Relaxed structures from a DFT study of Ta on Zr's site in free-standing monolayer 1T-ZrSe2

They can include metastable forms and reference structures, such as a clean host or a free molecule. Learned potentials proposed many of the starting structures, and made any amorphous part.

A slab (Se72TaZr35, charge -2, net moment 3 μB), relaxed in r2SCAN+rVV10:
108
Lattice="22.7573 0 0 -11.3786 19.7084 0 0 0 19" pbc="T T F"
Se 1.819 1.047 7.922
Se 20.935 1.048 7.923
Se 5.66 1.085 7.926
Se 9.472 1.088 7.932
Se 13.282 1.089 7.932
Se 17.094 1.087 7.927
Se -0.002 4.352 7.919
Se 3.771 4.356 7.924
Se 7.572 4.37 7.927
Se 11.377 4.376 7.929
Se 15.182 4.371 7.93
Se 18.981 4.357 7.927
Se -1.894 7.653 7.936
Se 1.888 7.652 7.933
Se 5.68 7.658 7.93
Se 9.479 7.665 7.928
Se 13.275 7.665 7.931
Se 17.073 7.658 7.935
Se -3.794 10.949 7.943
Se -0.002 10.943 7.944
Se 3.79 10.949 7.938
Se 7.586 10.958 7.932
Se 11.378 10.962 7.932
Se 15.169 10.957 7.937
Se -5.698 14.242 7.94
Se -1.903 14.234 7.946
Se 1.898 14.234 7.944
Se 5.694 14.242 7.935
Se 9.49 14.259 7.929
Se 13.266 14.258 7.93
Se -7.608 17.527 7.923
Se -3.807 17.516 7.937
Se -0.002 17.514 7.941
Se 3.803 17.517 7.935
Se 7.606 17.529 7.922
Se 11.378 17.602 7.923
Zr 7.549 -0.001 9.5
Zr 15.205 -0.002 9.499
Zr 19.02 -0.001 9.5
Zr 1.864 3.23 9.497
Zr 20.886 3.233 9.498
Zr 5.654 3.265 9.49
Zr 9.468 3.274 9.487
Zr 13.284 3.274 9.488
Zr 17.096 3.267 9.494
Zr -3.777 6.538 9.5
Zr -0.001 6.53 9.505
Zr 3.774 6.537 9.496
Zr 7.57 6.562 9.485
Zr 11.377 6.568 9.491
Zr 15.183 6.563 9.49
Zr -1.899 9.838 9.511
Zr 1.897 9.837 9.509
Zr 5.688 9.853 9.497
Zr 9.478 9.867 9.488
Zr 13.275 9.867 9.492
Zr 17.066 9.852 9.503
Zr -3.807 13.142 9.514
Zr -0.001 13.137 9.508
Zr 3.805 13.142 9.509
Zr 7.603 13.169 9.5
Zr 11.377 13.173 9.497
Zr 15.153 13.167 9.504
Zr -5.721 16.44 9.509
Zr -1.909 16.431 9.512
Zr 1.907 16.43 9.51
Zr 5.719 16.44 9.506
Zr 9.511 16.474 9.501
Zr 13.244 16.471 9.501
Zr -7.646 19.705 9.5
Zr -0.001 19.706 9.499
Ta 11.376 19.706 9.5
Se -0.002 2.1 11.075
Se 3.769 2.176 11.076
Se 7.572 2.188 11.062
Se 11.377 2.19 11.057
Se 15.181 2.188 11.063
Se 18.984 2.176 11.079
Se -1.889 5.445 11.072
Se 1.886 5.445 11.069
Se 5.681 5.462 11.06
Se 9.475 5.47 11.053
Se 13.276 5.47 11.055
Se 17.072 5.462 11.065
Se -3.793 8.747 11.068
Se -0.001 8.743 11.069
Se 3.791 8.747 11.064
Se 7.585 8.756 11.057
Se 11.376 8.761 11.056
Se 15.168 8.756 11.062
Se -5.698 12.047 11.07
Se -1.899 12.04 11.071
Se 1.897 12.04 11.069
Se 5.695 12.047 11.065
Se 9.485 12.052 11.065
Se 13.267 12.052 11.068
Se -7.607 15.348 11.075
Se -3.806 15.334 11.072
Se -0.001 15.329 11.07
Se 3.803 15.334 11.069
Se 7.602 15.348 11.073
Se 11.377 15.352 11.081
Se -5.718 18.618 11.074
Se -1.906 18.616 11.067
Se 1.903 18.616 11.066
Se 5.715 18.618 11.073
Se -9.56 18.656 11.077
Se 9.556 18.656 11.078

A slab (Se72TaZr35, charge -2, net moment 1 μB), relaxed in r2SCAN+rVV10:
108
Lattice="22.7573 0 0 -11.3786 19.7084 0 0 0 19" pbc="T T F"
Se 1.818 1.046 7.931
Se 20.943 1.045 7.936
Se 5.662 1.084 7.922
Se 9.472 1.09 7.933
Se 13.282 1.089 7.933
Se 17.092 1.087 7.933
Se -0.005 4.356 7.913
Se 3.772 4.358 7.921
Se 7.573 4.37 7.928
Se 11.376 4.375 7.932
Se 15.181 4.372 7.931
Se 18.978 4.36 7.925
Se -1.896 7.652 7.934
Se 1.89 7.652 7.931
Se 5.682 7.656 7.933
Se 9.479 7.663 7.933
Se 13.273 7.662 7.937
Se 17.069 7.655 7.932
Se -3.796 10.946 7.933
Se 0 10.943 7.937
Se 3.792 10.948 7.935
Se 7.586 10.956 7.933
Se 11.378 10.959 7.933
Se 15.165 10.953 7.934
Se -5.698 14.237 7.936
Se -1.9 14.234 7.938
Se 1.9 14.234 7.941
Se 5.696 14.241 7.936
Se 9.49 14.255 7.935
Se 13.266 14.253 7.928
Se -7.608 17.522 7.915
Se -3.806 17.516 7.933
Se -0.001 17.515 7.936
Se 3.805 17.517 7.936
Se 7.608 17.528 7.921
Se 11.379 17.61 7.938
Ta 0 -0.002 9.499
Zr 7.556 0 9.498
Zr 19.009 0 9.504
Zr 1.867 3.242 9.493
Zr 5.654 3.263 9.489
Zr 9.467 3.274 9.491
Zr 13.28 3.273 9.493
Zr 17.088 3.267 9.498
Zr 20.871 3.259 9.497
Zr 0.001 6.539 9.5
Zr 3.779 6.541 9.496
Zr -3.785 6.552 9.499
Zr 7.571 6.56 9.491
Zr 11.375 6.566 9.497
Zr 15.177 6.561 9.498
Zr -1.896 9.843 9.501
Zr 1.899 9.841 9.506
Zr 5.689 9.853 9.499
Zr 9.476 9.863 9.494
Zr 13.272 9.86 9.5
Zr 17.066 9.851 9.5
Zr -3.801 13.142 9.502
Zr 0.001 13.138 9.503
Zr 3.805 13.143 9.508
Zr -7.595 13.151 9.501
Zr 7.597 13.164 9.503
Zr 11.375 13.163 9.502
Zr -5.713 16.438 9.502
Zr -1.905 16.43 9.507
Zr 1.908 16.429 9.508
Zr 5.72 16.44 9.508
Zr 13.261 16.441 9.501
Zr 9.506 16.458 9.506
Zr -7.634 19.701 9.495
Zr -0.001 19.705 9.5
Zr 3.82 19.704 9.502
Se -0.004 2.093 11.062
Se 3.767 2.174 11.077
Se 7.57 2.186 11.063
Se 11.376 2.188 11.063
Se 15.181 2.186 11.067
Se 18.983 2.18 11.084
Se -1.891 5.449 11.071
Se 1.886 5.446 11.064
Se 5.679 5.461 11.062
Se 9.474 5.468 11.058
Se 13.275 5.469 11.062
Se 17.074 5.465 11.064
Se -3.79 8.75 11.066
Se -0.002 8.744 11.067
Se 3.79 8.747 11.066
Se 7.584 8.755 11.064
Se 11.375 8.759 11.064
Se 15.172 8.757 11.067
Se -5.694 12.048 11.068
Se -1.897 12.041 11.063
Se 1.897 12.04 11.067
Se 5.693 12.047 11.067
Se 9.485 12.051 11.069
Se 13.272 12.05 11.067
Se -7.603 15.343 11.075
Se -3.805 15.331 11.069
Se -0.001 15.327 11.067
Se 3.803 15.333 11.071
Se 7.603 15.345 11.079
Se 11.381 15.347 11.087
Se -5.717 18.616 11.066
Se -1.907 18.614 11.067
Se 1.903 18.613 11.066
Se 5.714 18.618 11.077
Se -9.568 18.657 11.063
Se 9.56 18.656 11.066

A slab (Se72TaZr35, charge -2, net moment 3 μB), relaxed in HSE06:
108
Lattice="22.7534 0 0 -11.3767 19.705 0 0 0 19" pbc="T T F"
Se 1.829 1.051 7.899
Se 5.656 1.081 7.93
Se 9.469 1.085 7.936
Se 13.281 1.085 7.936
Se 17.093 1.084 7.929
Se 20.919 1.054 7.899
Se -0.003 4.348 7.926
Se 3.764 4.355 7.931
Se 7.569 4.369 7.927
Se 11.375 4.374 7.929
Se 15.18 4.37 7.928
Se 18.983 4.357 7.93
Se -1.887 7.648 7.946
Se 1.882 7.648 7.946
Se 5.673 7.657 7.938
Se 9.475 7.664 7.93
Se 13.274 7.664 7.931
Se 17.075 7.657 7.938
Se -3.79 10.948 7.946
Se 3.786 10.948 7.946
Se 7.58 10.958 7.938
Se 11.375 10.961 7.93
Se 15.169 10.958 7.939
Se -5.696 14.244 7.945
Se 5.693 14.246 7.944
Se 9.487 14.26 7.929
Se 13.265 14.259 7.93
Se -7.61 17.526 7.924
Se -3.81 17.51 7.943
Se -0.001 17.509 7.944
Se 3.808 17.511 7.943
Se 7.608 17.529 7.923
Se 11.376 17.586 7.894
Se -0.001 10.94 7.953
Se -1.902 14.231 7.952
Se 1.899 14.231 7.952
Zr 7.53 -0.001 9.497
Zr 15.225 -0.001 9.497
Zr 19.067 -0.002 9.5
Zr 1.834 3.179 9.5
Zr 20.905 3.187 9.499
Zr 5.638 3.255 9.476
Zr 9.462 3.27 9.481
Zr 13.285 3.271 9.481
Zr 17.107 3.257 9.479
Zr -3.767 6.521 9.499
Zr -0.001 6.511 9.522
Zr 3.763 6.519 9.499
Zr 7.564 6.56 9.481
Zr 11.375 6.567 9.485
Zr 15.185 6.56 9.483
Zr -1.9 9.831 9.514
Zr 1.898 9.831 9.515
Zr 5.689 9.855 9.498
Zr 9.476 9.872 9.481
Zr 13.273 9.872 9.484
Zr 17.062 9.852 9.499
Zr -3.811 13.142 9.514
Zr 0 13.136 9.51
Zr 3.81 13.143 9.514
Zr -7.614 13.184 9.5
Zr 7.615 13.19 9.498
Zr 11.374 13.191 9.481
Zr -5.735 16.445 9.519
Zr -1.912 16.431 9.512
Zr 1.912 16.431 9.512
Zr 5.735 16.446 9.518
Zr 9.538 16.521 9.499
Zr 13.217 16.511 9.498
Zr -7.695 19.699 9.5
Zr 0.001 19.703 9.496
Ta 11.37 19.696 9.5
Se 11.375 2.192 11.049
Se 9.474 5.469 11.042
Se 13.274 5.469 11.043
Se 7.587 8.753 11.05
Se 11.374 8.76 11.044
Se -0.005 2.111 11.101
Se 3.766 2.172 11.073
Se 7.567 2.19 11.051
Se 15.182 2.19 11.052
Se 18.982 2.174 11.075
Se -1.893 5.44 11.068
Se 1.889 5.439 11.067
Se 5.681 5.455 11.051
Se 17.068 5.457 11.053
Se -3.796 8.744 11.059
Se -0.001 8.741 11.069
Se 3.794 8.743 11.058
Se 15.163 8.753 11.051
Se -5.701 12.044 11.06
Se -1.9 12.038 11.066
Se 1.898 12.038 11.066
Se 5.699 12.044 11.058
Se 9.489 12.053 11.053
Se 13.261 12.053 11.054
Se -7.608 15.345 11.069
Se -3.805 15.332 11.068
Se -0.001 15.328 11.064
Se 3.803 15.332 11.067
Se 7.605 15.346 11.069
Se 11.376 15.352 11.076
Se -9.548 18.643 11.1
Se -5.718 18.618 11.067
Se -1.906 18.616 11.057
Se 1.903 18.616 11.057
Se 5.714 18.617 11.069
Se 9.54 18.645 11.106

A slab (Se72TaZr35, charge +1), relaxed in rev-vdW-DF2:
108
Lattice="22.6628 0 0 -11.3314 19.6266 0 0 0 19" pbc="T T F"
Se 1.801 1.044 7.95
Se 20.841 1.047 7.946
Se 5.641 1.105 7.903
Se 9.429 1.101 7.926
Se 13.213 1.1 7.927
Se 17.004 1.091 7.913
Se 0.012 4.325 7.915
Se 3.767 4.35 7.925
Se 7.553 4.356 7.936
Se 11.333 4.371 7.942
Se 15.115 4.354 7.934
Se 18.897 4.356 7.919
Se -1.89 7.617 7.905
Se 1.878 7.622 7.903
Se 5.672 7.632 7.919
Se 9.438 7.636 7.94
Se 13.217 7.633 7.942
Se 16.982 7.634 7.921
Se -3.783 10.89 7.902
Se -0.001 10.908 7.891
Se 3.783 10.895 7.901
Se 7.571 10.917 7.92
Se 11.332 10.905 7.944
Se 15.09 10.918 7.922
Se -5.68 14.171 7.902
Se -1.9 14.183 7.889
Se 1.891 14.183 7.893
Se 5.669 14.181 7.905
Se 9.465 14.204 7.933
Se 13.185 14.196 7.918
Se -7.574 17.438 7.906
Se 7.588 17.431 7.916
Se -3.779 17.471 7.902
Se 0.004 17.457 7.905
Se 3.787 17.47 7.907
Se 11.333 17.543 7.928
Zr 3.827 0.033 9.459
Zr 11.351 0.017 9.504
Zr 18.899 0.034 9.464
Zr -1.873 3.245 9.5
Zr 1.852 3.274 9.531
Zr 5.66 3.289 9.519
Zr 9.424 3.278 9.525
Zr 13.219 3.271 9.522
Zr 16.981 3.283 9.509
Zr -3.758 6.509 9.497
Zr 3.776 6.522 9.485
Zr 11.342 6.525 9.528
Zr -0.001 6.562 9.486
Zr 7.564 6.561 9.519
Zr 15.111 6.559 9.519
Zr -5.652 9.789 9.499
Zr -1.905 9.819 9.479
Zr 1.89 9.814 9.477
Zr 5.64 9.803 9.495
Zr 9.448 9.807 9.527
Zr 13.201 9.815 9.529
Zr -7.529 13.039 9.501
Zr 7.543 13.049 9.49
Zr -3.77 13.101 9.471
Zr 0.008 13.065 9.47
Zr 3.781 13.104 9.475
Zr 11.326 13.093 9.539
Zr -9.408 16.296 9.502
Zr -1.886 16.348 9.475
Zr 9.388 16.326 9.542
Zr -5.671 16.365 9.462
Zr 1.867 16.354 9.48
Zr 5.653 16.369 9.478
Ta 11.398 19.503 9.498
Zr -3.743 19.618 9.511
Zr 3.792 19.617 9.514
Se 9.526 18.591 11.049
Se 0.003 2.102 11.052
Se 3.772 2.145 11.083
Se 7.547 2.181 11.094
Se 11.336 2.171 11.098
Se 15.123 2.185 11.094
Se 18.908 2.151 11.082
Se -1.891 5.44 11.078
Se 1.884 5.446 11.084
Se 17.012 5.445 11.091
Se 5.639 5.454 11.092
Se 9.435 5.454 11.107
Se 13.217 5.454 11.107
Se -3.772 8.736 11.076
Se 0.002 8.713 11.064
Se 3.771 8.734 11.072
Se 7.541 8.724 11.095
Se 11.33 8.736 11.111
Se 15.123 8.721 11.097
Se -5.669 12.016 11.077
Se -1.887 11.996 11.056
Se 1.879 11.997 11.057
Se 5.663 12.011 11.074
Se 9.421 12.007 11.099
Se 13.231 12.004 11.099
Se -7.555 15.306 11.084
Se -3.779 15.264 11.057
Se 0 15.271 11.06
Se 3.782 15.264 11.063
Se 7.552 15.295 11.098
Se 11.346 15.278 11.096
Se -5.701 18.532 11.067
Se -1.908 18.529 11.08
Se 1.887 18.53 11.08
Se 5.681 18.54 11.073
Se -9.53 18.584 11.07

A slab (Se72TaZr35, net moment 1 μB), relaxed in rev-vdW-DF2:
108
Lattice="22.6628 0 0 -11.3314 19.6266 0 0 0 19" pbc="T T F"
Se 1.807 1.044 7.943
Se 20.855 1.044 7.943
Se 5.643 1.088 7.916
Se 9.434 1.094 7.919
Se 13.227 1.094 7.92
Se 17.018 1.089 7.917
Se 0.001 4.341 7.906
Se 3.763 4.344 7.918
Se 18.898 4.345 7.918
Se 7.546 4.357 7.925
Se 11.331 4.362 7.93
Se 15.116 4.357 7.926
Se -1.889 7.621 7.914
Se 1.888 7.621 7.915
Se 5.663 7.625 7.921
Se 9.443 7.633 7.929
Se 13.22 7.633 7.931
Se 16.997 7.625 7.921
Se -3.782 10.901 7.909
Se 0 10.9 7.907
Se 3.781 10.901 7.91
Se 7.559 10.909 7.92
Se 11.332 10.913 7.925
Se 15.101 10.908 7.921
Se -5.676 14.18 7.912
Se -1.892 14.176 7.905
Se 1.892 14.176 7.906
Se 5.675 14.181 7.914
Se 9.451 14.195 7.917
Se 13.211 14.196 7.917
Se -7.573 17.457 7.904
Se -3.787 17.452 7.912
Se 0 17.451 7.908
Se 3.787 17.452 7.913
Se 7.572 17.456 7.905
Se 11.332 17.54 7.942
Zr 3.78 -0.001 9.5
Zr 7.555 0.001 9.499
Zr 11.332 0 9.498
Zr 15.109 0 9.499
Zr 18.884 0.002 9.499
Zr 1.885 3.268 9.503
Zr 5.654 3.266 9.507
Zr 9.439 3.272 9.51
Zr 13.22 3.271 9.51
Zr 17.003 3.268 9.51
Zr 20.771 3.272 9.499
Zr -3.776 6.542 9.501
Zr 0 6.532 9.493
Zr 3.775 6.54 9.501
Zr 7.551 6.541 9.509
Zr 11.331 6.543 9.511
Zr 15.109 6.541 9.511
Zr -5.666 9.813 9.5
Zr -1.887 9.812 9.489
Zr 1.888 9.811 9.492
Zr 5.665 9.813 9.5
Zr 9.442 9.816 9.509
Zr 13.218 9.816 9.512
Zr -7.554 13.084 9.499
Zr -3.778 13.086 9.488
Zr 0.001 13.084 9.488
Zr 3.779 13.087 9.491
Zr 7.555 13.087 9.5
Zr 11.33 13.095 9.508
Zr -9.442 16.353 9.5
Zr -5.674 16.361 9.489
Zr -1.891 16.356 9.487
Zr 1.891 16.356 9.488
Zr 5.674 16.362 9.493
Zr 9.443 16.358 9.5
Ta -11.33 19.624 9.502
Se -0.002 2.088 11.06
Se 3.76 2.17 11.096
Se 7.544 2.175 11.085
Se 11.331 2.175 11.089
Se 15.117 2.175 11.086
Se 18.903 2.17 11.096
Se -1.881 5.431 11.084
Se 1.879 5.432 11.085
Se 5.655 5.446 11.086
Se 17.006 5.447 11.087
Se 9.438 5.45 11.092
Se 13.222 5.45 11.093
Se -3.771 8.719 11.08
Se -0.001 8.714 11.075
Se 3.771 8.718 11.08
Se 7.55 8.726 11.09
Se 11.33 8.727 11.093
Se 15.113 8.726 11.091
Se -5.667 12.003 11.079
Se -1.889 11.995 11.069
Se 1.888 11.995 11.07
Se 5.667 12.002 11.08
Se 9.442 12.006 11.086
Se 13.22 12.006 11.086
Se -7.567 15.283 11.082
Se -3.785 15.27 11.072
Se 0 15.266 11.068
Se 3.784 15.271 11.074
Se 7.568 15.283 11.083
Se 11.331 15.286 11.095
Se -5.688 18.538 11.082
Se -1.896 18.533 11.078
Se 1.895 18.533 11.078
Se 5.687 18.54 11.083
Se -9.524 18.583 11.058
Se 9.522 18.583 11.059

A slab (Se72TaZr35, charge -1, net moment 2 μB), relaxed in rev-vdW-DF2:
108
Lattice="22.6628 0 0 -11.3314 19.6266 0 0 0 19" pbc="T T F"
Se 1.811 1.045 7.934
Se 20.854 1.043 7.932
Se 5.642 1.087 7.909
Se 9.437 1.093 7.918
Se 13.228 1.093 7.917
Se 17.02 1.089 7.919
Se -0.001 4.34 7.902
Se 3.763 4.343 7.909
Se 18.9 4.344 7.914
Se 7.548 4.358 7.921
Se 11.333 4.361 7.924
Se 15.119 4.358 7.925
Se -1.889 7.623 7.912
Se 1.888 7.622 7.908
Se 5.665 7.626 7.917
Se 9.444 7.634 7.924
Se 13.22 7.633 7.929
Se 16.998 7.625 7.918
Se -3.782 10.901 7.91
Se 0.002 10.901 7.906
Se 3.782 10.903 7.911
Se 7.56 10.91 7.917
Se 11.334 10.915 7.925
Se 15.102 10.909 7.919
Se -5.674 14.179 7.913
Se -1.89 14.178 7.906
Se 1.895 14.179 7.91
Se 5.677 14.182 7.911
Se 9.454 14.195 7.918
Se 13.212 14.196 7.914
Se -7.573 17.455 7.903
Se -3.787 17.451 7.909
Se 0.001 17.451 7.911
Se 3.788 17.452 7.912
Se 7.574 17.458 7.906
Se 11.33 17.539 7.932
Ta 0 -0.001 9.499
Zr 7.546 0.003 9.498
Zr 11.331 0 9.5
Zr 18.898 0.003 9.502
Zr -1.887 3.266 9.5
Zr 1.878 3.261 9.498
Zr 5.645 3.26 9.503
Zr 9.433 3.269 9.504
Zr 13.219 3.267 9.507
Zr 17.004 3.263 9.51
Zr -3.773 6.536 9.5
Zr 0.003 6.531 9.49
Zr 3.775 6.534 9.497
Zr 7.548 6.536 9.503
Zr 11.33 6.541 9.508
Zr 15.109 6.539 9.509
Zr -5.665 9.812 9.5
Zr -1.886 9.811 9.49
Zr 1.892 9.811 9.492
Zr 5.666 9.814 9.499
Zr 9.439 9.816 9.507
Zr 13.216 9.817 9.51
Zr -7.556 13.088 9.5
Zr -3.778 13.089 9.49
Zr 0.002 13.085 9.491
Zr 3.784 13.09 9.495
Zr 7.556 13.093 9.502
Zr 11.326 13.096 9.51
Zr -9.442 16.356 9.5
Zr -5.672 16.365 9.49
Zr -1.888 16.36 9.493
Zr 1.898 16.358 9.495
Zr 5.686 16.366 9.496
Zr 9.453 16.365 9.5
Zr -7.567 19.624 9.498
Zr 3.785 19.624 9.502
Se 0 2.089 11.067
Se 3.757 2.17 11.094
Se 7.543 2.175 11.087
Se 11.33 2.176 11.088
Se 15.117 2.176 11.091
Se 18.905 2.171 11.098
Se -1.881 5.431 11.086
Se 1.878 5.431 11.08
Se 5.654 5.446 11.087
Se 9.436 5.448 11.089
Se 13.221 5.449 11.093
Se 17.005 5.447 11.087
Se -3.771 8.718 11.081
Se -0.002 8.712 11.075
Se 3.771 8.717 11.082
Se 7.549 8.724 11.088
Se 11.329 8.725 11.093
Se 15.113 8.725 11.089
Se -5.667 12.002 11.082
Se -1.888 11.994 11.071
Se 1.888 11.993 11.075
Se 5.666 12 11.081
Se 9.443 12.005 11.091
Se 13.22 12.003 11.088
Se -7.569 15.283 11.087
Se -3.788 15.268 11.075
Se -0.002 15.265 11.075
Se 3.784 15.269 11.078
Se 7.568 15.284 11.09
Se 11.332 15.286 11.097
Se -5.689 18.537 11.081
Se -1.897 18.534 11.082
Se 1.894 18.534 11.082
Se 5.689 18.539 11.09
Se -9.523 18.584 11.067
Se 9.521 18.58 11.065

A slab (Se72TaZr35, charge -2, net moment 3 μB), relaxed in rev-vdW-DF2:
108
Lattice="22.6628 0 0 -11.3314 19.6266 0 0 0 19" pbc="T T F"
Se 1.81 1.044 7.922
Se 20.851 1.046 7.922
Se 5.641 1.086 7.91
Se 9.435 1.088 7.911
Se 13.228 1.088 7.911
Se 17.022 1.085 7.909
Se 0 4.341 7.906
Se 3.761 4.343 7.91
Se 18.902 4.343 7.909
Se 7.543 4.355 7.913
Se 11.331 4.359 7.909
Se 15.12 4.355 7.911
Se -1.884 7.625 7.916
Se 1.886 7.625 7.917
Se 5.659 7.628 7.913
Se 9.441 7.634 7.909
Se 13.221 7.634 7.909
Se 17.003 7.628 7.911
Se -3.776 10.904 7.92
Se 0.001 10.901 7.923
Se 3.777 10.904 7.921
Se 7.556 10.912 7.913
Se 11.331 10.917 7.912
Se 15.107 10.911 7.911
Se -5.67 14.181 7.914
Se -1.89 14.176 7.922
Se 1.892 14.176 7.922
Se 5.671 14.182 7.916
Se 9.451 14.198 7.909
Se 13.212 14.198 7.908
Se -3.784 17.447 7.915
Se 0.001 17.446 7.92
Se 3.786 17.446 7.915
Se -7.572 17.456 7.905
Se 7.572 17.457 7.905
Se 11.332 17.535 7.921
Ta -0.001 0 9.5
Zr 3.754 -0.001 9.5
Zr 7.539 0.001 9.5
Zr 11.332 0 9.499
Zr 15.125 0 9.5
Zr 18.911 0.001 9.501
Zr 1.876 3.249 9.498
Zr -1.878 3.251 9.501
Zr 5.646 3.261 9.5
Zr 9.436 3.267 9.492
Zr 13.226 3.267 9.491
Zr 17.015 3.262 9.498
Zr -3.769 6.53 9.5
Zr 0.001 6.521 9.503
Zr 3.769 6.529 9.502
Zr 7.547 6.539 9.493
Zr 11.332 6.543 9.491
Zr 15.116 6.54 9.491
Zr -5.666 9.814 9.499
Zr -1.888 9.805 9.508
Zr 1.89 9.805 9.51
Zr 5.666 9.814 9.501
Zr 9.442 9.821 9.492
Zr 13.22 9.822 9.492
Zr -7.561 13.097 9.498
Zr -3.783 13.087 9.506
Zr 0.001 13.085 9.508
Zr 3.785 13.088 9.509
Zr 7.563 13.099 9.501
Zr 11.332 13.105 9.499
Zr -9.454 16.375 9.499
Zr -5.682 16.366 9.499
Zr -1.894 16.361 9.507
Zr 1.896 16.36 9.507
Zr 5.685 16.367 9.501
Zr 9.457 16.378 9.498
Se -0.001 2.089 11.077
Se 3.758 2.17 11.095
Se 7.547 2.179 11.085
Se 11.332 2.181 11.079
Se 15.117 2.18 11.084
Se 18.903 2.17 11.095
Se -1.882 5.428 11.092
Se 1.88 5.427 11.092
Se 5.662 5.445 11.086
Se 17.001 5.445 11.084
Se 9.441 5.45 11.078
Se 13.223 5.45 11.077
Se -3.776 8.716 11.088
Se 0 8.71 11.089
Se 3.776 8.716 11.09
Se 7.555 8.723 11.08
Se 11.332 8.726 11.077
Se 15.109 8.723 11.079
Se -5.671 11.999 11.087
Se -1.89 11.993 11.09
Se 1.891 11.994 11.091
Se 5.673 12 11.089
Se 9.447 12.002 11.085
Se 13.218 12.002 11.084
Se -7.57 15.283 11.09
Se -3.788 15.271 11.087
Se 0 15.267 11.09
Se 3.788 15.272 11.088
Se 7.571 15.285 11.091
Se 11.332 15.286 11.094
Se -5.689 18.54 11.091
Se -1.895 18.539 11.088
Se 1.896 18.539 11.087
Se 5.69 18.541 11.091
Se -9.521 18.58 11.077
Se 9.519 18.58 11.079
